Relaxed structures from a DFT study of Al on Si's site in SiC (P63mc)

They can include metastable forms and reference structures, such as a clean host or a free molecule. Learned potentials proposed many of the starting structures, and made any amorphous part.

A periodic cell (AlC200Si199, charge -1), relaxed in HSE06:
400
Lattice="15.3638 0 0 -7.6819 13.3055 0 0 0 20.1123" pbc="T T T"
Si 6.146 0 0
Si 9.218 0 -0.002
Si 12.29 0 0
Si 1.536 2.661 0
Si 4.611 2.662 0.001
Si 7.684 2.66 0
Si 10.752 2.66 0
Si 13.825 2.662 0.001
Si -0.002 5.324 0.001
Si 3.074 5.323 0.001
Si 6.15 5.325 0.004
Si 9.218 5.311 0.011
Si 12.286 5.325 0.004
Si -4.599 7.989 0.011
Si -1.537 7.986 0
Si 1.536 7.984 0
Si 4.609 7.986 0
Si 7.671 7.989 0.011
Si -3.071 10.643 0
Si 0 10.645 -0.002
Si 3.072 10.645 -0.002
Si 6.143 10.643 0
Si 9.218 10.639 0.004
Si -7.683 13.304 0.001
Si -4.609 13.304 0.001
C 0 0.001 1.886
C 3.072 0.001 1.886
C 6.145 0 1.885
C 12.291 0 1.885
C 7.673 2.647 1.885
C 10.763 2.647 1.885
C -1.536 2.661 1.886
C 1.536 2.661 1.886
C 4.608 2.661 1.886
C 9.218 5.237 1.857
C -3.074 5.323 1.887
C 0 5.322 1.886
C 3.072 5.322 1.886
C 6.146 5.323 1.887
C -4.536 8.026 1.857
C -1.52 7.983 1.885
C 1.536 7.983 1.885
C 4.592 7.983 1.885
C 7.608 8.026 1.857
C -6.146 10.644 1.887
C 0.002 10.646 1.884
C 3.071 10.646 1.884
C -3.065 10.659 1.885
C 6.137 10.659 1.885
C 1.536 13.304 1.884
Si 0 1.774 2.514
Si 3.073 1.774 2.514
Si 6.145 1.771 2.513
Si 9.218 1.774 2.511
Si 12.291 1.771 2.513
Si -1.542 4.438 2.513
Si 1.536 4.435 2.514
Si 4.614 4.438 2.513
Si 7.694 4.429 2.505
Si 10.742 4.429 2.505
Si -3.074 7.11 2.505
Si 0.003 7.098 2.513
Si 3.07 7.098 2.513
Si 6.146 7.11 2.505
Al 9.218 7.096 2.517
Si -4.598 9.75 2.505
Si 7.67 9.75 2.505
Si -1.536 9.758 2.511
Si 1.536 9.757 2.512
Si 4.609 9.758 2.511
Si -6.146 12.413 2.513
Si -3.07 12.42 2.513
Si 0 12.419 2.512
Si 3.073 12.419 2.512
Si 6.143 12.42 2.513
C 0 1.774 4.407
C 3.072 1.774 4.407
C 6.145 1.774 4.407
C 9.218 1.773 4.406
C 12.291 1.774 4.407
C -1.537 4.435 4.407
C 1.536 4.435 4.407
C 4.609 4.435 4.407
C 7.683 4.434 4.406
C 10.753 4.434 4.406
C -3.073 7.098 4.406
C 0 7.097 4.407
C 3.072 7.097 4.407
C 6.145 7.098 4.406
C -4.608 9.756 4.406
C -1.536 9.758 4.406
C 1.536 9.758 4.406
C 4.608 9.758 4.406
C 7.68 9.756 4.406
C -6.146 12.419 4.407
C -3.073 12.419 4.407
C 0 12.419 4.406
C 3.072 12.419 4.406
C 6.145 12.419 4.407
C 9.218 7.096 4.499
Si 0 -0.001 5.025
Si 3.072 -0.001 5.025
Si 6.145 0 5.026
Si 9.218 0.001 5.025
Si 12.291 0.001 5.026
Si -1.538 2.662 5.025
Si 1.536 2.661 5.026
Si 4.61 2.662 5.025
Si 7.683 2.666 5.025
Si 10.753 2.666 5.025
Si -0.002 5.323 5.025
Si 3.074 5.323 5.025
Si 6.15 5.325 5.021
Si 9.218 5.335 5.036
Si 12.286 5.325 5.021
Si -1.541 7.982 5.025
Si 1.536 7.983 5.026
Si 4.613 7.982 5.025
Si 7.692 7.977 5.036
Si 10.744 7.977 5.036
Si -3.076 10.641 5.025
Si -0.001 10.644 5.025
Si 3.074 10.644 5.025
Si 6.149 10.641 5.025
Si 9.218 10.639 5.021
C 0 0 6.914
C 3.073 0 6.914
C 6.146 0 6.914
C 9.218 0 6.914
C 12.29 0 6.914
C -1.537 2.661 6.914
C 1.536 2.661 6.914
C 4.609 2.661 6.914
C 7.682 2.66 6.915
C 10.754 2.66 6.915
C -3.074 5.323 6.913
C 0 5.322 6.914
C 3.073 5.322 6.914
C 6.146 5.323 6.913
C 9.218 5.312 6.93
C -4.6 7.989 6.93
C -1.535 7.984 6.915
C 1.536 7.984 6.914
C 4.608 7.984 6.915
C 7.673 7.989 6.93
C -6.146 10.644 6.913
C -3.072 10.645 6.915
C 0 10.645 6.914
C 3.072 10.645 6.914
C 6.144 10.645 6.915
Si 1.536 0.887 7.541
Si 4.609 0.887 7.541
Si 7.681 0.888 7.541
Si 10.755 0.888 7.541
Si 13.827 0.887 7.541
Si -0.001 3.549 7.541
Si 3.073 3.549 7.541
Si 6.147 3.55 7.54
Si 9.218 3.546 7.547
Si 12.289 3.55 7.54
Si -1.539 6.21 7.54
Si 1.536 6.209 7.541
Si 4.611 6.21 7.54
Si 7.683 6.21 7.544
Si 10.753 6.21 7.544
Si -3.072 8.871 7.547
Si -0.001 8.87 7.541
Si 3.073 8.87 7.541
Si 6.144 8.871 7.547
Si 9.218 8.868 7.544
Si -4.61 11.53 7.54
Si -1.537 11.531 7.541
Si 1.536 11.532 7.541
Si 4.609 11.531 7.541
Si 7.682 11.53 7.54
C 1.536 0.887 9.434
C 4.609 0.887 9.434
C 7.682 0.887 9.435
C 10.754 0.887 9.435
C 13.827 0.887 9.434
C 0 3.548 9.434
C 3.072 3.548 9.434
C 6.145 3.548 9.435
C 9.218 3.544 9.441
C 12.291 3.548 9.435
C -1.537 6.21 9.435
C 1.536 6.209 9.434
C 4.609 6.21 9.435
C 7.681 6.209 9.439
C 10.755 6.209 9.439
C -3.07 8.872 9.441
C 0 8.871 9.435
C 3.072 8.871 9.435
C 6.142 8.872 9.44
C 9.218 8.871 9.439
C -4.609 11.532 9.435
C -1.536 11.532 9.435
C 1.536 11.532 9.434
C 4.608 11.532 9.435
C 7.681 11.532 9.435
Si 0 0 10.054
Si 3.072 0 10.054
Si 6.145 0 10.054
Si 9.218 0 10.054
Si 12.291 0 10.054
Si -1.537 2.661 10.054
Si 1.536 2.661 10.054
Si 4.609 2.661 10.054
Si 7.681 2.66 10.056
Si 10.755 2.66 10.056
Si -3.073 5.323 10.055
Si -0.001 5.323 10.054
Si 3.073 5.323 10.054
Si 6.146 5.323 10.055
Si 9.218 5.322 10.056
Si -4.609 7.984 10.056
Si -1.536 7.984 10.056
Si 1.536 7.984 10.054
Si 4.608 7.984 10.056
Si 7.681 7.984 10.056
Si -6.146 10.644 10.055
Si -3.072 10.645 10.056
Si 0 10.645 10.054
Si 3.072 10.645 10.054
Si 6.145 10.645 10.056
C 0 0 11.941
C 3.072 0 11.941
C 6.145 0 11.941
C 9.218 0 11.941
C 12.291 0 11.941
C -1.536 2.661 11.941
C 1.536 2.661 11.941
C 4.608 2.661 11.941
C 7.681 2.661 11.943
C 10.755 2.661 11.943
C -3.072 5.322 11.942
C 0 5.322 11.941
C 3.072 5.322 11.941
C 6.145 5.322 11.942
C 9.218 5.322 11.943
C -4.609 7.984 11.943
C -1.536 7.983 11.943
C 1.536 7.983 11.941
C 4.608 7.983 11.943
C 7.681 7.984 11.943
C -6.146 10.645 11.942
C -3.073 10.645 11.943
C 0 10.645 11.941
C 3.072 10.645 11.941
C 6.145 10.645 11.943
Si 0 1.774 12.57
Si 3.072 1.774 12.57
Si 6.145 1.774 12.57
Si 9.218 1.774 12.57
Si 12.291 1.774 12.57
Si -1.537 4.435 12.571
Si 1.536 4.435 12.57
Si 4.609 4.435 12.571
Si 7.682 4.436 12.571
Si 10.754 4.436 12.571
Si -3.073 7.096 12.571
Si 0 7.096 12.57
Si 3.072 7.096 12.57
Si 6.145 7.096 12.571
Si 9.218 7.096 12.571
Si -4.61 9.757 12.571
Si -1.537 9.757 12.57
Si 1.536 9.757 12.57
Si 4.609 9.757 12.57
Si 7.682 9.757 12.571
Si -6.146 12.419 12.571
Si -3.073 12.419 12.57
Si 0 12.419 12.57
Si 3.073 12.419 12.57
Si 6.145 12.419 12.57
C 0 1.774 14.462
C 3.072 1.774 14.462
C 6.144 1.774 14.461
C 9.218 1.774 14.461
C 12.292 1.774 14.461
C -1.536 4.435 14.462
C 1.536 4.435 14.462
C 4.609 4.435 14.462
C 7.681 4.435 14.462
C 10.755 4.435 14.462
C -3.073 7.096 14.462
C 0 7.096 14.461
C 3.072 7.096 14.461
C 6.145 7.096 14.462
C 9.218 7.096 14.462
C -4.61 9.758 14.462
C -1.537 9.758 14.461
C 1.536 9.757 14.461
C 4.609 9.758 14.461
C 7.682 9.758 14.462
C -6.146 12.419 14.462
C -3.073 12.42 14.461
C -0.001 12.419 14.461
C 3.073 12.419 14.461
C 6.146 12.42 14.461
Si 0 0 15.084
Si 3.072 0 15.084
Si 6.145 0 15.083
Si 9.218 0 15.083
Si 12.291 0 15.083
Si -1.537 2.661 15.084
Si 1.536 2.661 15.084
Si 4.609 2.661 15.084
Si 7.681 2.661 15.083
Si 10.755 2.661 15.083
Si -3.073 5.323 15.085
Si 0 5.322 15.084
Si 3.073 5.322 15.084
Si 6.146 5.323 15.085
Si 9.218 5.323 15.086
Si -4.61 7.983 15.086
Si -1.536 7.983 15.083
Si 1.536 7.983 15.083
Si 4.608 7.983 15.083
Si 7.682 7.983 15.086
Si -6.146 10.644 15.085
Si -3.073 10.645 15.083
Si -0.001 10.644 15.083
Si 3.073 10.644 15.083
Si 6.146 10.645 15.083
C 0 0 16.969
C 3.072 0 16.969
C 6.145 0 16.968
C 9.218 0 16.967
C 12.291 0 16.968
C -1.537 2.661 16.969
C 1.536 2.661 16.969
C 4.609 2.661 16.969
C 7.68 2.66 16.965
C 10.756 2.66 16.965
C -3.073 5.322 16.969
C 0 5.322 16.969
C 3.072 5.322 16.969
C 6.146 5.322 16.969
C 9.218 5.322 16.968
C -4.609 7.984 16.968
C -1.535 7.983 16.965
C 1.536 7.983 16.968
C 4.607 7.983 16.965
C 7.681 7.984 16.968
C -6.146 10.644 16.969
C -3.073 10.647 16.965
C 0 10.645 16.967
C 3.072 10.645 16.967
C 6.145 10.647 16.965
Si 1.536 0.887 17.6
Si 4.609 0.887 17.6
Si 7.681 0.887 17.598
Si 10.755 0.887 17.598
Si 13.827 0.887 17.6
Si -0.001 3.548 17.6
Si 3.073 3.548 17.6
Si 6.146 3.549 17.6
Si 9.218 3.545 17.596
Si 12.29 3.549 17.6
Si -1.538 6.21 17.6
Si 1.536 6.209 17.6
Si 4.61 6.21 17.6
Si 7.683 6.21 17.605
Si 10.753 6.21 17.605
Si -3.07 8.872 17.596
Si 0 8.87 17.598
Si 3.073 8.87 17.598
Si 6.143 8.872 17.596
Si 9.218 8.869 17.605
Si -4.61 11.53 17.6
Si -1.537 11.532 17.598
Si 1.536 11.532 17.598
Si 4.609 11.532 17.598
Si 7.682 11.53 17.6
C 1.536 0.887 19.49
C 4.609 0.887 19.49
C 7.681 0.885 19.488
C 10.755 0.885 19.488
C 13.827 0.887 19.49
C 0 3.548 19.49
C 3.073 3.548 19.49
C 6.146 3.548 19.49
C 9.218 3.538 19.475
C 12.29 3.548 19.49
C -1.537 6.21 19.49
C 1.536 6.209 19.49
C 4.609 6.21 19.49
C 7.682 6.21 19.491
C 10.754 6.21 19.491
C -3.064 8.875 19.475
C 0.002 8.871 19.488
C 3.07 8.871 19.488
C 6.136 8.875 19.475
C 9.218 8.87 19.491
C -4.609 11.532 19.49
C -1.535 11.533 19.488
C 1.536 11.532 19.488
C 4.607 11.533 19.488
C 7.681 11.532 19.49

A periodic cell (AlC200Si199, charge -1), relaxed in DD-r2SCAN (15.1% exact exchange):
400
Lattice="15.3472 0 0 -7.6736 13.291 0 0 0 20.0951" pbc="T T T"
Si 6.139 0 0
Si 9.208 0 -0.001
Si 12.277 0 0
Si 1.534 2.658 0.001
Si 4.606 2.659 0.001
Si 7.675 2.657 0.001
Si 10.741 2.657 0.001
Si 13.81 2.659 0.001
Si -0.002 5.318 0.001
Si 3.071 5.318 0.001
Si 6.143 5.319 0.004
Si 9.208 5.305 0.013
Si 12.273 5.319 0.004
Si -4.594 7.981 0.013
Si -1.535 7.977 0.001
Si 1.534 7.976 0
Si 4.604 7.977 0.001
Si 7.663 7.981 0.013
Si -3.067 10.632 0.001
Si 0 10.633 -0.001
Si 3.069 10.633 -0.001
Si 6.136 10.632 0.001
Si 9.208 10.628 0.004
Si -7.674 13.289 0.001
Si -4.604 13.289 0.001
C 0 0.001 1.884
C 3.069 0.001 1.884
C 6.138 0 1.884
C 12.278 0 1.884
C 7.665 2.644 1.883
C 10.751 2.644 1.883
C -1.534 2.658 1.884
C 1.534 2.658 1.884
C 4.603 2.658 1.884
C 9.208 5.233 1.856
C -3.071 5.317 1.885
C 0 5.316 1.884
C 3.068 5.316 1.884
C 6.139 5.317 1.885
C -4.532 8.017 1.856
C -1.518 7.975 1.883
C 1.534 7.975 1.884
C 4.587 7.975 1.883
C 7.601 8.017 1.856
C -6.139 10.632 1.885
C -3.061 10.647 1.883
C 0.002 10.634 1.883
C 3.067 10.634 1.883
C 6.13 10.647 1.883
C 1.534 13.289 1.883
Si 0 1.772 2.512
Si 3.069 1.772 2.512
Si 6.139 1.769 2.511
Si 9.208 1.772 2.509
Si 12.277 1.769 2.511
Si -1.54 4.434 2.511
Si 1.534 4.431 2.512
Si 4.609 4.434 2.511
Si 7.687 4.425 2.503
Si 10.729 4.425 2.503
Si -3.071 7.103 2.503
Si 0.002 7.09 2.511
Si 3.067 7.09 2.511
Si 6.14 7.103 2.503
Al 9.208 7.089 2.515
Si -4.593 9.738 2.503
Si -1.535 9.747 2.509
Si 1.534 9.747 2.51
Si 4.603 9.747 2.509
Si 7.662 9.738 2.503
Si -6.139 12.399 2.511
Si -3.067 12.407 2.511
Si 0 12.405 2.51
Si 3.069 12.405 2.51
Si 6.136 12.407 2.511
C 0 1.772 4.403
C 3.069 1.772 4.403
C 6.138 1.772 4.403
C 9.208 1.772 4.402
C 12.278 1.772 4.403
C -1.535 4.431 4.403
C 1.534 4.43 4.403
C 4.604 4.431 4.403
C 7.675 4.43 4.402
C 10.741 4.43 4.402
C -3.07 7.091 4.402
C 0 7.089 4.403
C 3.069 7.089 4.403
C 6.139 7.091 4.402
C -4.603 9.746 4.402
C -1.534 9.747 4.402
C 1.534 9.747 4.402
C 4.603 9.747 4.402
C 7.672 9.746 4.402
C -6.139 12.405 4.403
C -3.069 12.406 4.403
C 0 12.405 4.402
C 3.069 12.405 4.402
C 6.138 12.406 4.403
C 9.208 7.089 4.494
Si 0 -0.001 5.021
Si 3.069 -0.001 5.021
Si 6.138 0.001 5.022
Si 9.208 0.002 5.021
Si 12.278 0.001 5.022
Si -1.536 2.659 5.021
Si 1.534 2.658 5.021
Si 4.605 2.659 5.021
Si 7.674 2.663 5.02
Si 10.742 2.663 5.02
Si -0.002 5.317 5.021
Si 3.071 5.317 5.021
Si 6.144 5.32 5.016
Si 9.208 5.33 5.031
Si 12.272 5.32 5.016
Si -1.54 7.973 5.02
Si 1.534 7.974 5.022
Si 4.609 7.973 5.02
Si 7.685 7.968 5.031
Si 10.731 7.968 5.031
Si -3.073 10.63 5.02
Si -0.001 10.632 5.021
Si 3.07 10.632 5.021
Si 6.142 10.63 5.02
Si 9.208 10.627 5.016
C 0 0 6.907
C 3.069 0 6.907
C 6.139 0 6.908
C 9.208 0 6.907
C 12.277 0 6.908
C -1.535 2.658 6.907
C 1.534 2.658 6.907
C 4.604 2.658 6.907
C 7.674 2.657 6.909
C 10.742 2.657 6.909
C -3.07 5.317 6.907
C 0 5.317 6.907
C 3.069 5.317 6.907
C 6.139 5.317 6.907
C 9.208 5.307 6.924
C -4.596 7.98 6.924
C -1.534 7.976 6.909
C 1.534 7.975 6.908
C 4.603 7.976 6.909
C 7.665 7.98 6.924
C -6.139 10.632 6.907
C -3.068 10.634 6.909
C 0 10.633 6.907
C 3.069 10.633 6.907
C 6.137 10.634 6.909
Si 1.534 0.886 7.534
Si 4.604 0.886 7.534
Si 7.673 0.887 7.534
Si 10.743 0.887 7.534
Si 13.812 0.886 7.534
Si -0.001 3.545 7.534
Si 3.07 3.545 7.534
Si 6.14 3.546 7.533
Si 9.208 3.543 7.54
Si 12.276 3.546 7.533
Si -1.537 6.203 7.533
Si 1.534 6.203 7.534
Si 4.606 6.203 7.533
Si 7.675 6.204 7.537
Si 10.741 6.204 7.537
Si -3.069 8.862 7.54
Si -0.001 8.86 7.534
Si 3.07 8.86 7.534
Si 6.137 8.862 7.54
Si 9.208 8.859 7.537
Si -4.605 11.517 7.533
Si -1.536 11.519 7.534
Si 1.534 11.519 7.534
Si 4.604 11.519 7.534
Si 7.674 11.517 7.533
C 1.534 0.886 9.426
C 4.604 0.886 9.426
C 7.673 0.886 9.426
C 10.743 0.886 9.426
C 13.812 0.886 9.426
C 0 3.544 9.426
C 3.069 3.544 9.426
C 6.139 3.544 9.426
C 9.208 3.541 9.432
C 12.277 3.544 9.426
C -1.535 6.203 9.426
C 1.534 6.203 9.426
C 4.604 6.203 9.426
C 7.673 6.202 9.431
C 10.743 6.202 9.431
C -3.067 8.863 9.432
C 0 8.861 9.426
C 3.069 8.861 9.426
C 6.136 8.863 9.432
C 9.208 8.862 9.431
C -4.604 11.519 9.426
C -1.535 11.519 9.426
C 1.534 11.519 9.426
C 4.603 11.519 9.426
C 7.673 11.519 9.426
Si 0 0 10.046
Si 3.069 0 10.046
Si 6.139 0 10.046
Si 9.208 0 10.046
Si 12.277 0 10.046
Si -1.535 2.659 10.046
Si 1.534 2.658 10.046
Si 4.604 2.659 10.046
Si 7.673 2.658 10.048
Si 10.743 2.658 10.048
Si -3.07 5.317 10.047
Si -0.001 5.317 10.046
Si 3.07 5.317 10.046
Si 6.139 5.317 10.047
Si 9.208 5.316 10.047
Si -4.604 7.975 10.047
Si -1.534 7.975 10.048
Si 1.534 7.975 10.046
Si 4.603 7.975 10.048
Si 7.673 7.975 10.047
Si -6.139 10.633 10.047
Si -3.069 10.633 10.048
Si 0 10.633 10.046
Si 3.069 10.633 10.046
Si 6.138 10.633 10.048
C 0 0.001 11.931
C 3.069 0.001 11.931
C 6.138 0 11.931
C 9.208 0 11.931
C 12.278 0 11.931
C -1.535 2.658 11.931
C 1.534 2.658 11.931
C 4.603 2.658 11.931
C 7.673 2.658 11.932
C 10.744 2.658 11.932
C -3.069 5.316 11.932
C 0 5.316 11.931
C 3.069 5.316 11.931
C 6.138 5.316 11.932
C 9.208 5.316 11.933
C -4.604 7.975 11.933
C -1.534 7.974 11.932
C 1.534 7.975 11.931
C 4.603 7.974 11.932
C 7.673 7.975 11.933
C -6.139 10.634 11.932
C -3.07 10.634 11.932
C 0 10.633 11.931
C 3.069 10.633 11.931
C 6.139 10.634 11.932
Si 0 1.772 12.56
Si 3.069 1.772 12.56
Si 6.138 1.772 12.56
Si 9.208 1.772 12.56
Si 12.278 1.772 12.56
Si -1.535 4.431 12.56
Si 1.534 4.43 12.56
Si 4.604 4.431 12.56
Si 7.673 4.431 12.561
Si 10.743 4.431 12.561
Si -3.07 7.089 12.561
Si 0 7.088 12.56
Si 3.069 7.088 12.56
Si 6.139 7.089 12.561
Si 9.208 7.089 12.561
Si -4.605 9.747 12.561
Si -1.535 9.747 12.56
Si 1.534 9.747 12.559
Si 4.604 9.747 12.56
Si 7.674 9.747 12.561
Si -6.139 12.405 12.56
Si -3.07 12.406 12.56
Si 0 12.405 12.559
Si 3.069 12.405 12.559
Si 6.139 12.406 12.56
C 0 1.772 14.45
C 3.069 1.772 14.45
C 6.138 1.772 14.449
C 9.208 1.772 14.449
C 12.278 1.772 14.449
C -1.535 4.43 14.45
C 1.534 4.43 14.45
C 4.604 4.43 14.45
C 7.673 4.431 14.45
C 10.743 4.431 14.45
C -3.07 7.089 14.45
C 0 7.088 14.449
C 3.069 7.088 14.449
C 6.139 7.089 14.45
C -4.604 9.747 14.45
C -1.535 9.747 14.449
C 1.534 9.747 14.449
C 4.604 9.747 14.449
C 7.673 9.747 14.45
C -6.139 12.405 14.45
C -3.07 12.406 14.449
C 0 12.405 14.449
C 3.069 12.405 14.449
C 6.139 12.406 14.449
C 9.208 7.089 14.45
Si 0 0 15.072
Si 3.069 0 15.072
Si 6.138 0 15.071
Si 9.208 0 15.071
Si 12.278 0 15.071
Si -1.535 2.659 15.072
Si 1.534 2.658 15.072
Si 4.604 2.659 15.072
Si 7.672 2.658 15.071
Si 10.744 2.658 15.071
Si -3.07 5.317 15.073
Si 0 5.316 15.072
Si 3.069 5.316 15.072
Si 6.139 5.317 15.073
Si 9.208 5.317 15.074
Si -4.605 7.975 15.074
Si -1.534 7.974 15.071
Si 1.534 7.974 15.071
Si 4.603 7.974 15.071
Si 7.674 7.975 15.074
Si -6.139 10.633 15.073
Si -3.07 10.634 15.071
Si 0 10.633 15.071
Si 3.069 10.633 15.071
Si 6.139 10.634 15.071
C 0 0 16.955
C 3.069 0 16.955
C 6.138 0 16.953
C 9.208 0 16.953
C 12.278 0 16.953
C -1.535 2.658 16.955
C 1.534 2.658 16.955
C 4.604 2.658 16.955
C 7.672 2.657 16.951
C 10.744 2.657 16.951
C -3.07 5.317 16.955
C 0 5.317 16.955
C 3.069 5.317 16.955
C 6.139 5.317 16.955
C 9.208 5.316 16.954
C -4.604 7.975 16.954
C -1.533 7.974 16.951
C 1.534 7.975 16.953
C 4.602 7.974 16.951
C 7.673 7.975 16.954
C -6.139 10.633 16.955
C -3.069 10.635 16.951
C 0 10.633 16.953
C 3.069 10.633 16.953
C 6.138 10.635 16.951
Si 1.534 0.886 17.585
Si 4.604 0.886 17.585
Si 7.673 0.886 17.584
Si 10.743 0.886 17.584
Si 13.812 0.886 17.585
Si -0.001 3.545 17.585
Si 3.07 3.545 17.585
Si 6.14 3.545 17.586
Si 9.208 3.541 17.582
Si 12.277 3.545 17.586
Si -1.536 6.203 17.586
Si 1.534 6.203 17.585
Si 4.605 6.203 17.586
Si 7.674 6.203 17.591
Si 10.742 6.203 17.591
Si -3.067 8.862 17.582
Si 0 8.861 17.584
Si 3.069 8.861 17.583
Si 6.136 8.862 17.582
Si 9.208 8.86 17.591
Si -4.605 11.518 17.586
Si -1.535 11.519 17.584
Si 1.534 11.519 17.583
Si 4.604 11.519 17.584
Si 7.673 11.518 17.586
C 1.534 0.886 19.474
C 4.604 0.886 19.474
C 7.673 0.884 19.471
C 10.743 0.884 19.471
C 13.812 0.886 19.474
C 0 3.545 19.474
C 3.069 3.545 19.474
C 6.139 3.544 19.474
C 9.208 3.534 19.459
C 12.277 3.544 19.474
C -1.535 6.203 19.474
C 1.534 6.203 19.474
C 4.604 6.203 19.474
C 7.674 6.203 19.475
C 10.742 6.203 19.475
C -3.061 8.866 19.459
C 0.002 8.862 19.471
C 3.067 8.862 19.471
C 6.13 8.866 19.459
C 9.208 8.86 19.475
C -4.604 11.519 19.474
C -1.533 11.521 19.471
C 1.534 11.519 19.472
C 4.602 11.521 19.471
C 7.673 11.519 19.474
